Relaxed surfaces of NO5Na2W2 (P4/mmm)

Miller indices refer to the conventional cell with roughly a = 3.9 Å, c = 7.7 Å. A slab's termination, or an adsorbate's site, needn't be the most stable one. Unless it was free, the lattice is the bulk crystal's, which may come from another functional.

A (001) slab (2 N, 4 Na, 10 O and 4 W atoms), relaxed in r2SCAN with the first 10 atoms held:
20
Lattice="3.8716 0 0 0 3.8716 0 0 0 28.4568" pbc="T T F"
W 0 0 11.284
O 1.936 0 11.359
O 0 1.936 11.359
O 0 0 13.272
Na 1.936 1.936 13.272
O 1.936 0 15.185
O 0 1.936 15.185
W 0 0 15.259
N 0 0 17.159
Na 1.936 1.936 17.159
O 1.936 0 7.289
O 0 1.936 7.289
W 0 0 7.524
N 0 0 9.301
Na 1.936 1.936 9.348
O 1.936 0 19.13
O 0 1.936 19.13
W 0 0 19.158
O 0 0 20.999
Na 1.936 1.936 20.95

A (100) slab (3 N, 6 Na, 15 O and 6 W atoms), relaxed in r2SCAN with the first 10 atoms held:
30
Lattice="3.8716 0 0 0 7.775 0 0 0 24.499" pbc="T T F"
N 0 0 11.282
W 0 1.9 11.282
O 1.936 1.974 11.282
O 0 3.888 11.282
O 1.936 5.801 11.282
W 0 5.875 11.282
Na 1.936 0 13.217
O 0 1.974 13.217
Na 1.936 3.888 13.217
O 0 5.801 13.217
O 0 3.888 7.188
N 0 0 7.312
O 1.936 1.982 7.36
O 1.936 5.793 7.36
W 0 1.91 7.459
W 0 5.865 7.459
Na 1.936 0 9.343
O 0 2.001 9.29
O 0 5.774 9.29
Na 1.936 3.888 9.435
O 1.936 1.972 15.142
O 0 3.888 15.11
O 1.936 5.804 15.142
N 0 0 15.159
W 0 1.897 15.26
W 0 5.878 15.26
Na 1.936 3.888 16.881
Na 1.936 0 16.958
O 0 1.997 17.062
O 0 5.778 17.062

A (101) slab (3 N, 6 Na, 15 O and 6 W atoms), relaxed in r2SCAN with the first 10 atoms held:
30
Lattice="3.8716 0 0 0 8.6856 0 0 0 24.3642" pbc="T T F"
W 0 3.534 10.909
O 1.936 3.467 10.876
O 0 7.864 10.903
Na 1.936 0.891 11.756
N 0 5.234 11.756
O 0 2.604 12.609
W 0 6.935 12.603
O 1.936 7.001 12.636
O 0 0.028 13.489
Na 1.936 4.371 13.489
O 1.936 5.006 7.21
O 0 1.114 7.562
W 0 5.326 7.57
N 0 6.936 8.212
Na 1.936 2.529 8.306
W 0 0.148 9.034
O 0 4.155 9.022
O 1.936 0.016 9.189
O 0 1.707 10.106
Na 1.936 6.369 10.172
O 1.936 1.724 14.312
W 0 1.696 14.392
O 0 6.383 14.456
N 0 3.63 15.014
Na 1.936 7.798 15.027
W 0 5.041 16.037
O 1.936 5.503 16.05
O 0 1.131 16.104
Na 1.936 2.602 17.025
O 0 4.279 17.634

A (201) slab (6 N, 12 Na, 30 O and 12 W atoms), relaxed in r2SCAN with the first 23 atoms held:
60
Lattice="3.8716 0 0 0 16.0248 0 0 0 26.0907" pbc="T T F"
O 1.936 4.694 11.167
W 0 4.766 11.185
O 0 12.706 11.167
N 0 6.609 11.644
Na 1.936 14.622 11.644
O 0 0.513 12.121
W 0 8.453 12.103
O 1.936 8.525 12.121
Na 1.936 2.369 12.583
O 0 10.382 12.583
O 0 4.226 13.045
O 1.936 12.238 13.045
W 0 12.31 13.063
Na 1.936 6.142 13.522
N 0 14.154 13.522
O 1.936 0.045 13.999
O 0 8.057 13.999
W 0 15.998 13.981
O 0 1.902 14.462
Na 1.936 9.914 14.462
W 0 3.83 14.942
O 1.936 3.758 14.924
O 0 11.771 14.924
O 1.936 5.947 7.411
W 0 6.19 7.626
N 0 7.982 7.853
O 0 11.718 8.112
Na 1.936 15.846 8.103
O 0 1.482 8.393
W 0 9.783 8.478
O 1.936 9.854 8.472
Na 1.936 3.317 9.058
O 0 5.168 9.201
O 1.936 13.074 9.372
W 0 13.184 9.383
N 0 15.019 9.428
Na 1.936 7.287 9.899
W 0 0.951 10.123
O 0 9.139 10.249
O 1.936 0.905 10.266
O 0 2.822 10.669
Na 1.936 10.773 11.045
N 0 5.696 15.327
Na 1.936 13.234 15.5
O 1.936 7.558 15.892
O 0 15.815 15.867
W 0 7.446 15.983
O 0 9.429 16.126
Na 1.936 1.456 16.197
O 0 3.365 16.709
O 1.936 11.135 16.844
W 0 11.089 17.079
Na 1.936 4.962 17.154
O 1.936 14.978 17.267
N 0 12.97 17.485
W 0 14.778 17.588
O 0 7.163 17.755
Na 1.936 8.771 18.359
O 0 10.304 18.636
O 0 15.341 19.202
